Relaxed structures: amorphous Zr81Al13Sc6 oxide

A learned potential made each cell by melting and quenching, and DFT then relaxed it at 0 K.

A cell of the glass, with its volume free (Al4O65Sc2Zr28), relaxed in r2SCAN+rVV10:
99
Lattice="10.7631 0 0 0 10.7631 0 0 0 10.7631" pbc="T T T"
Zr 9.039 3.993 0.02
O 0.747 10.551 0.019
O 0.486 7.638 0.227
O 3.234 0.631 0.315
O 8.388 5.961 0.515
O 8.896 8.546 0.459
O 6.039 1.635 0.717
O 8.326 0.318 0.938
O 0.021 4.881 0.885
O 4.177 8.755 0.939
Zr 2.378 7.579 1.048
O 1.704 2.771 1.384
Zr 4.78 10.721 1.362
O 4.72 4.047 1.524
O 8.265 3.249 1.619
Zr 9.846 6.837 1.575
Zr 1.499 0.622 1.79
Zr 5.538 7.449 1.89
Al 8.552 9.511 1.916
O 1.911 9.228 2.298
Zr 7.56 1.598 2.353
O 3.705 6.48 2.39
O 6.932 8.814 2.362
Zr 1.34 4.352 2.72
O 0.871 6.428 2.76
O 9.808 8.565 2.918
O 5.798 0.633 3.026
O 6.388 5.99 2.971
O 3.189 0.544 3.074
O 0.196 0.629 3.245
O 8.245 10.598 3.329
Zr 4.654 4.833 3.382
O 10.611 3.578 3.481
O 8.984 6.259 3.492
O 4.73 8.763 3.6
O 3.02 3.709 3.796
O 5.783 3.074 3.969
Zr 2.863 9.328 4.145
O 8.479 2.106 4.31
Zr 6.476 9.771 4.298
Sc 4.198 1.771 4.367
Zr 10.526 7.27 4.538
Zr 9.728 0.071 4.77
Zr 7.399 6.216 4.808
Al 7.142 2.958 5.045
O 1.679 7.88 4.972
O 5.327 5.662 5.265
O 5.098 0.108 5.374
Zr 10.126 3.333 5.397
O 6.73 8.074 5.535
O 7.963 4.41 5.573
O 10.718 5.411 5.639
O 7.928 10.3 5.739
O 10.327 9.122 5.767
O 2.307 10.149 5.865
O 1.247 3.167 5.99
O 8.92 7.021 6.13
O 10.231 1.271 6.266
O 3.952 2.217 6.385
O 6.735 2.304 6.579
Al 1.187 8.962 6.589
Al 4.935 5.988 6.953
Zr 8.016 8.777 7.065
Zr 5.315 0.842 7.27
O 3.494 5.074 7.341
Zr 2.575 3.287 7.357
O 9.451 3.353 7.382
Zr 10.299 5.943 7.548
O 1.042 7.344 7.5
O 6.437 5.481 7.768
O 4.277 7.382 7.85
Zr 7.413 3.632 8
O 6.817 10.493 8.008
O 0.822 9.783 8.21
Zr 10.193 1.653 8.344
O 1.563 1.682 8.463
O 1.108 4.846 8.488
O 6.716 8.08 8.483
O 4.09 10.4 8.465
Sc 2.529 6.519 8.611
O 9.281 7.699 8.569
O 5.864 2.063 8.903
O 8.866 5.129 8.867
O 9.188 10.672 9.002
Zr 2.272 10.716 9.286
O 8.361 2.359 9.406
Zr 4.862 8.608 9.44
O 3.363 3.346 9.547
Zr 7.385 6.467 9.516
Zr 7.305 0.597 9.821
O 2.754 8.386 9.754
Zr 10.3 9.047 9.812
O 10.641 2.889 9.987
O 6.76 4.348 9.997
Zr 1.573 3.949 10.379
Zr 5.143 3.276 10.566
O 2.483 5.813 10.642
O 5.726 7.011 10.641
O 5.944 10.016 10.557

A cell of the glass, with its volume free (Al4O65Sc2Zr28), relaxed in r2SCAN+rVV10:
99
Lattice="10.6559 0 0 0 10.6559 0 0 0 10.6559" pbc="T T T"
O 4.479 1.338 0.066
O 9.588 6.275 0.313
Zr 5.93 2.644 0.469
O 10.602 3.99 0.644
O 8.334 8.618 0.629
Zr 3.927 5.302 0.745
O 2.618 7.067 0.694
Sc 6.463 7.422 0.69
O 5.145 9.006 0.855
O 2.369 9.796 0.878
O 1.78 2.081 0.972
Zr 0.932 5.995 1.039
Zr 8.621 4.559 1.312
O 0.237 8.042 1.553
Al 0.153 2.507 1.7
O 4.301 3.504 1.746
Zr 8.472 10.472 1.687
O 10.438 0.613 1.78
Al 9.211 7.389 1.84
O 7.003 1.25 1.865
O 7.631 6.371 2.052
O 6.781 3.904 2.227
O 4.946 6.415 2.346
O 9.225 2.938 2.487
O 2.179 5.292 2.647
Zr 3.006 2.29 2.701
O 10.104 5.675 2.656
O 6.921 9.363 2.699
Zr 4.929 9.712 2.732
Zr 1.44 9.24 2.75
O 4.477 0.916 3.194
O 3.329 8.564 3.189
O 1.028 2.909 3.253
O 8.931 8.213 3.406
O 1.968 0.543 3.492
Zr 7.507 2.368 3.527
Zr 6.338 5.487 3.659
Zr 3.252 6.623 4.005
O 1.182 7.371 3.97
Zr 0.565 4.812 4.181
Al 7.295 8.565 4.231
O 8.758 0.856 4.305
O 0.143 9.754 4.269
Zr 0.244 1.181 4.518
O 3.419 2.726 4.738
O 7.546 4.121 4.669
O 4.649 5.224 4.705
O 5.538 9.257 4.754
O 7.058 6.925 4.916
O 6.337 1.594 4.993
Zr 10.243 7.94 5.03
O 10.301 3.273 5.255
Zr 4.404 1.001 5.398
O 2.109 5.347 5.439
O 9.953 5.891 5.547
O 3.383 7.516 5.822
O 8.172 8.972 5.788
Zr 7.639 0.415 6.208
Zr 8.78 4.13 6.294
O 3.176 10.249 6.296
O 0.528 0.723 6.402
Zr 3.807 4.018 6.425
Al 7.592 7.404 6.698
O 0.723 8.199 6.706
O 5.752 0.017 6.9
O 8.199 2.294 6.922
Zr 4.567 8.775 6.893
O 4.089 2.065 7.136
O 5.657 4.164 7.164
O 7.808 5.695 7.293
Zr 2.003 6.513 7.299
O 6.027 7.516 7.467
Zr 1.462 9.979 7.462
O 2.022 3.94 7.609
O 3.791 5.77 7.787
O 8.47 0.086 7.999
O 8.793 7.845 8.07
O 2.779 8.248 8.286
O 9.539 4.054 8.364
Zr 5.754 5.607 8.493
Zr 4.715 0.902 8.758
O 0.596 6.009 8.825
O 2.533 0.424 8.946
Zr 9.124 6.071 8.948
O 4.816 9.556 8.905
Zr 8.574 2.012 9.003
O 6.486 1.806 9.213
Zr 0.908 3.829 9.18
O 0.291 9.739 9.238
Sc 9.003 9.427 9.353
O 0.034 1.945 9.453
O 7.304 6.137 9.915
O 5.223 4.313 10.117
O 4.835 6.847 10.157
Zr 3.565 8.552 10.267
O 8.612 0.45 10.493
Zr 1.243 0.495 10.465
O 7.974 3.322 10.534
O 2.239 4.692 10.504

A cell of the glass, with its volume free (Al5O66Sc3Zr27), relaxed in r2SCAN+rVV10:
101
Lattice="10.7577 0 0 0 10.7577 0 0 0 10.7577" pbc="T T T"
O 1.575 2.408 0.006
Zr 8.129 5.832 0.096
Zr 10.405 9.158 0.158
O 5.951 1.459 0.309
Zr 5.26 10.179 0.38
O 8.904 7.673 0.595
O 1.341 7.751 0.612
O 4.375 3.489 0.837
O 7.174 4.074 0.915
Zr 7.974 1.36 0.964
O 9.76 2.644 0.98
O 1.128 10.515 1.096
O 1.23 4.907 1.159
O 3.642 0.489 1.323
O 6.851 10.378 1.756
O 9.152 5.393 1.882
Al 1.406 6.488 1.927
Zr 2.724 9.157 1.955
O 4.801 8.869 2.223
O 9.969 9.37 2.168
Zr 4.638 2.067 2.31
O 6.982 6.715 2.369
Zr 10.66 3.82 2.468
O 2.922 7.12 2.627
Zr 9.002 7.573 2.679
O 8.963 1.03 2.763
O 6.699 2.282 2.776
Zr 7.285 4.652 2.861
O 5.298 4.905 2.944
Zr 0.162 0.316 3.007
O 0.202 7.119 3.046
O 0.797 2.213 3.256
Zr 4.907 6.767 3.26
O 3.386 2.945 3.416
Zr 6.272 9.842 3.621
O 1.92 10.021 3.629
O 9.111 3.669 3.811
O 4.662 0.276 3.919
O 1.061 4.832 3.853
O 8.27 8.941 4.139
Zr 8.024 1.953 4.35
O 8.784 6.245 4.465
O 5.997 8.029 4.534
Zr 2.219 3.447 4.932
O 6.871 3.811 4.879
O 10.179 0.399 4.972
Sc 0.389 6.413 4.986
O 7.354 0.213 5.166
O 4.453 6.078 5.195
Zr 3.089 10.483 5.316
O 2.179 1.482 5.641
Al 8.933 10.044 5.574
Zr 7.622 7.496 5.743
Sc 8.755 4.584 5.782
O 1.48 7.765 5.858
O 8.705 2.563 6.223
O 3.916 3.333 6.159
O 2.058 5.292 6.211
O 9.481 8.41 6.223
O 3.977 8.836 6.206
Zr 5.512 4.52 6.316
O 0.59 3.227 6.364
O 7.267 5.74 6.619
O 4.49 0.467 6.675
O 10.226 5.633 6.701
Zr 3.243 6.975 6.714
O 1.351 10.158 6.691
Zr 0.374 1.238 6.853
Al 0.829 4.713 7.328
O 6.867 8.648 7.264
O 9.163 10.699 7.33
Zr 0.429 8.602 7.538
Sc 3.689 1.987 7.653
O 4.525 5.619 7.732
Zr 7.941 1.815 7.941
O 6.312 3.173 7.852
Zr 5.099 9.698 7.854
O 6.724 0.297 8.295
O 1.898 1.402 8.335
O 1.732 7.277 8.39
O 10.026 2.04 8.46
O 4.162 7.932 8.628
Zr 8.035 9.491 8.823
O 1.229 4.348 8.986
O 9.671 8.355 9.019
O 4.032 3.299 9.168
O 4.174 0.232 9.305
Al 4.846 6.39 9.253
O 1.032 9.742 9.384
O 9.361 4.928 9.698
O 6.279 9.033 9.833
O 7.908 2.48 9.851
Zr 10.438 3.248 9.924
O 6.27 5.606 9.868
Al 2.586 7.712 9.906
Zr 5.944 3.371 10.059
Zr 2.258 0.475 10.157
O 3.441 6.146 10.345
Zr 2.728 4.106 10.532
O 8.85 10.596 10.482
O 3.346 9.126 10.756

A cell of the glass, with its volume free (Al5O65ScZr28), relaxed in r2SCAN+rVV10:
99
Lattice="10.6943 0 0 0 10.6943 0 0 0 10.6943" pbc="T T T"
O 7.741 0.381 0.029
O 8.945 5.972 0.038
Al 9.025 1.731 0.162
O 0.047 2.572 0.172
O 5.508 3.428 0.157
O 8.389 3.383 0.182
O 2.768 3.563 0.338
Zr 5.199 10.046 0.307
Zr 4.569 5.243 0.64
O 3.438 9.154 0.629
O 6.771 8.643 0.79
O 0.356 5.017 0.953
Al 6.978 3.794 1.057
O 2.705 6.05 1.064
O 4.791 1.058 1.18
Zr 1.735 10.348 1.18
Zr 10.271 7.076 1.328
O 6.689 5.45 1.46
O 4.837 7.054 1.585
Zr 8.726 9.806 1.558
O 9.347 1.043 1.777
Zr 1.317 3.195 1.841
O 10.686 9.35 1.888
O 1.931 1.363 2.213
Zr 3.024 7.582 2.37
O 7.005 2.761 2.469
Zr 6.653 7.231 2.5
O 4.352 4.129 2.553
O 8.723 7.78 2.599
Zr 5.105 2.132 2.941
O 0.962 7.085 2.851
O 2.499 9.457 2.911
O 10.218 2.956 3.12
O 7.63 10.474 3.171
Zr 8.506 1.762 3.606
O 5.618 8.643 3.578
O 4.612 0.25 3.715
O 1.637 4.256 3.661
O 9.562 5.554 3.96
O 3.663 6.732 4.14
Al 10.606 4.192 4.301
O 6.472 6.305 4.278
Al 6.232 10.27 4.254
Zr 3.467 4.689 4.396
Zr 10.373 7.488 4.434
O 6.465 1.449 4.637
O 4.096 2.728 4.61
Zr 2.909 10.42 4.645
O 8.315 3.356 5.035
O 1.174 8.997 5.1
O 1.427 0.976 5.156
O 9.314 9.065 5.274
O 9.323 1.092 5.382
Zr 7.684 5.202 5.476
Zr 5.193 7.667 5.469
O 0.872 6.485 5.77
O 3.702 9.044 5.839
O 6.522 9.352 5.815
O 5.784 4.36 6.03
O 9.022 6.724 5.991
O 0.125 3.819 6.064
Zr 10.678 10.391 6.104
Zr 5.412 2.313 6.321
O 2.943 4.273 6.294
O 3.74 1.182 6.524
Zr 2.119 2.468 6.499
Sc 2.169 7.84 6.63
O 6.576 6.765 6.848
Zr 8.052 8.381 6.808
Zr 9.116 2.536 6.893
O 3.952 6.72 6.877
O 0.317 1.526 7.331
O 7.2 1.652 7.257
O 8.581 4.494 7.339
Zr 10.389 5.656 7.286
O 1.138 9.42 7.629
O 9.184 9.933 7.748
Zr 5.061 5.329 7.859
O 4.96 3.207 8.196
O 1.193 6.83 8.276
O 9.197 7.265 8.377
O 2.357 2.601 8.509
Zr 7.493 0.259 8.716
O 7.023 8.91 8.676
O 9.17 1.654 9.018
O 0.097 4.575 9.051
Zr 0.002 8.608 9.11
O 5.382 0.467 9.332
Zr 0.833 1.479 9.312
O 3.618 5.403 9.37
O 6.062 6.018 9.543
Zr 4.048 2.262 9.847
Zr 7.595 7.3 9.876
Zr 1.74 5.641 9.989
O 0.315 10.389 10.169
O 2.565 0.824 10.267
Al 9.791 4.392 10.531
O 0.973 7.56 10.621
O 9.201 8.493 10.654

A cell of the glass, with its volume free (Al4O65Sc2Zr28), relaxed in r2SCAN+rVV10:
99
Lattice="10.5682 0 0 0 10.5682 0 0 0 10.5682" pbc="T T T"
Zr 8.014 9.647 0.009
O 4.253 2.031 0.066
Al 2.757 8.589 0.143
O 8.7 0.921 0.564
O 6.214 5.542 0.625
O 1.149 4.42 0.9
O 3.731 4.527 0.866
O 3.735 9.994 0.912
O 6.287 0.18 1.038
O 4.093 7.444 1.023
O 0.486 0.134 1.124
Zr 2.672 2.826 1.241
O 6.656 8.196 1.177
O 9.228 8.631 1.318
Zr 2.275 6.158 1.396
O 6.009 3.173 1.519
O 8.866 5.812 1.6
O 1.717 8.254 1.611
Al 10.022 1.436 1.82
O 9.02 3.022 1.795
Zr 7.307 1.756 1.906
O 0.901 2.378 2.277
Zr 5.035 9.112 2.282
Zr 5.226 4.953 2.459
Zr 10.278 4.558 2.606
Zr 8.045 7.441 2.645
Zr 0.308 9.256 2.578
O 0.981 6.083 2.988
O 9.273 0.493 3.141
O 3.388 2.716 3.135
O 3.442 5.647 3.087
O 6.472 6.28 3.32
O 4.423 0.103 3.544
O 1.332 0.12 3.728
O 6.721 8.958 3.732
O 6.851 1.203 3.788
O 9.38 8.493 3.824
O 4.009 8.219 3.856
O 5.883 3.859 4.071
Sc 1.623 2.118 4.21
O 9.069 5.815 4.162
Zr 4.973 1.964 4.337
O 0.218 3.609 4.292
O 1.42 8.11 4.725
Zr 8.17 10.333 4.732
Sc 2.598 6.352 4.762
Zr 2.839 9.816 4.756
Zr 7.168 5.146 5.095
O 3.268 1.313 5.384
O 4.724 6.195 5.406
Zr 10.075 7.237 5.428
Zr 5.571 8.036 5.379
O 8.391 3.636 5.672
O 7.453 7.145 5.664
O 3.307 3.955 6.005
O 0.826 5.698 5.965
O 5.824 1.837 6.199
Zr 10.381 3.871 6.236
O 9.193 8.997 6.176
O 8.875 0.924 6.268
O 1.01 2.251 6.28
O 4.048 9.1 6.278
O 6.649 9.696 6.391
O 1.662 10.255 6.643
O 6.39 4.562 6.924
Zr 2.935 2.366 7.146
Al 5.734 0.406 7.239
Zr 4.434 5.311 7.253
O 9.357 6.5 7.285
O 2.807 6.715 7.3
Zr 10.249 10.37 7.34
Zr 7.406 2.825 7.465
O 5.822 7.313 7.62
Zr 7.787 8.005 7.613
O 0.676 8.189 7.632
Zr 2.673 8.808 7.77
O 4.084 0.522 8.017
O 9.353 3.227 7.972
O 1.356 4.103 8.101
O 4.271 3.395 8.309
Zr 0.829 6.319 8.292
O 6.562 1.259 8.591
O 8.96 9.423 8.762
O 10.47 1.12 8.883
O 4.66 5.657 9.246
O 4.014 8.65 9.349
O 6.367 9.318 9.341
Zr 0.193 3.282 9.43
O 7.207 3.777 9.42
O 7.69 7.067 9.507
O 1.836 9.675 9.54
O 10.047 5.214 9.616
Zr 4.865 0.19 9.942
Zr 5.556 7.343 9.923
O 1.881 6.953 9.968
Al 0.991 0.463 10.082
O 1.731 2.059 10.143
Zr 5.229 3.818 10.074
Zr 8.151 5.361 10.341

A cell of the glass, with its volume free (Al4O65Sc2Zr28), relaxed in r2SCAN+rVV10:
99
Lattice="10.6629 0 0 0 10.6629 0 0 0 10.6629" pbc="T T T"
Zr 8.343 4.509 0.014
O 0.457 10.58 0.097
Zr 4.566 8.22 0.443
Al 2.067 0.723 0.546
O 2.214 5.14 0.645
O 10.272 4.164 0.673
Zr 1.298 8.623 0.752
O 9.226 1.711 0.909
O 1.331 2.28 0.9
Zr 9.159 10.297 0.926
O 3.773 1.356 1.071
Sc 3.198 3.463 1.111
O 4.819 4.684 1.092
O 0.31 6.778 1.237
O 7.017 3.615 1.305
O 8.064 5.904 1.542
O 8.099 8.525 1.464
O 2.848 7.546 1.763
O 7.391 0.125 1.932
O 2.163 10.208 1.93
O 5.578 7.316 2.032
O 10.451 9.076 2.074
O 4.751 9.546 2.263
Zr 7.53 2.063 2.465
Zr 6.254 5.338 2.478
Zr 9.313 7.267 2.519
Zr 0.08 2.666 2.562
Zr 1.596 5.815 2.557
O 2.015 3.874 2.901
Zr 6.712 9.065 2.88
O 5.574 1.83 2.99
O 8.98 3.443 3.008
Zr 3.905 0.555 3.094
O 10.099 0.788 3.141
O 10.419 5.77 3.599
Zr 3.916 7.733 3.599
O 2.075 1.345 3.747
O 7.613 7.21 3.701
Zr 0.851 10.12 3.79
O 4.61 5.807 3.896
O 6.816 4.363 4.224
O 2.111 6.852 4.232
O 10.35 8.475 4.389
O 2.931 9.504 4.4
O 7.812 9.652 4.538
O 7.602 1.689 4.605
O 4.211 3.096 4.608
O 0.172 3.318 4.684
O 5.467 8.463 4.652
Al 5.79 2.088 4.857
Zr 8.906 4.33 4.909
O 4.873 0.545 5.009
Zr 2.181 3.031 4.977
Sc 0.293 6.936 5.338
O 0.25 0.288 5.647
Zr 8.808 0.333 5.658
Zr 4.951 4.739 5.672
Zr 7.529 7.831 5.664
O 9.017 6.285 5.812
O 2.79 4.69 6.073
O 6.286 6.26 6.281
Zr 4.245 9.748 6.267
O 5.895 3.033 6.45
O 8.668 3.424 6.58
O 2.17 2.218 6.863
O 8.659 9.124 6.94
O 6.048 8.901 7.011
Al 1.235 0.694 7.154
O 7.678 0.861 7.219
O 0.326 7.699 7.203
O 3.777 7.778 7.166
O 2.281 9.91 7.18
O 4.789 0.262 7.824
O 4.587 5.073 7.893
Zr 7.332 2.824 7.977
Zr 2.703 4.063 8.03
Zr 5.52 7.008 7.981
O 10.565 1.01 8.205
Zr 2.042 8.094 8.188
Zr 6.947 10.079 8.505
O 2.056 5.971 8.581
Zr 9.322 7.933 8.583
O 7.302 7.691 8.709
O 0.993 3.703 9.067
O 8.896 3.041 9.289
O 6.707 4.448 9.306
O 6.517 1.438 9.379
O 2.511 0.952 9.493
O 9.358 6 9.463
Zr 4.508 1.048 9.651
O 3.964 3.312 9.661
O 0.454 7.939 9.681
O 8.681 9.706 9.663
Zr 10.585 2.09 9.83
Al 5.069 4.761 9.912
O 4.937 6.606 9.952
O 2.877 8.733 10.032
Zr 0.632 5.529 10.064
O 5.475 9.701 10.081
